Relaxed point defects in Ga3Ni20B6 (Fm-3m)

Each is one defect in a periodic cell, named by the atoms that it adds and removes. Nearby atoms may have rearranged, and its site needn't be the most stable one. Unless it was free, the lattice is the bulk crystal's, which may come from another functional.

One interstitial N atom (B6Ga3NNi20), relaxed in r2SCAN with the lattice free:
30
Lattice="-5.2704 5.2415 0.0526 5.2704 0.0526 5.2414 0.0001 5.1888 -5.1888" pbc="T T T"
Ni -3.515 8.651 -5.109
Ni -0.053 6.94 -3.425
Ni -5.26 8.667 -3.381
Ni -3.515 10.395 -3.364
Ga -2.753 7.826 -2.539
B -0.033 5.178 -2.298
Ni 3.468 5.234 -1.719
Ni -3.515 5.256 -1.714
Ni -5.26 6.984 -1.697
Ni -0.053 8.712 -1.653
Ni 1.234 4.021 -1.155
Ni -1.281 6.482 -1.196
Ni 1.211 6.481 -1.194
Ni -1.224 4.067 -1.109
B -0.033 2.878 0.002
Ni -3.515 7.001 0.031
Ni 3.468 3.457 0.058
B -2.416 5.231 0.055
B 2.367 5.231 0.055
Ga 5.247 5.231 0.055
Ni 3.468 7.006 0.053
B -0.033 7.585 0.108
Ni -1.224 6.396 1.22
Ni -1.281 3.98 1.306
Ni 1.211 3.982 1.305
Ni 1.234 6.442 1.266
Ni 3.468 5.229 1.83
B -0.033 5.284 2.409
N 1.248 2.637 2.65
Ga 3.131 2.637 2.65
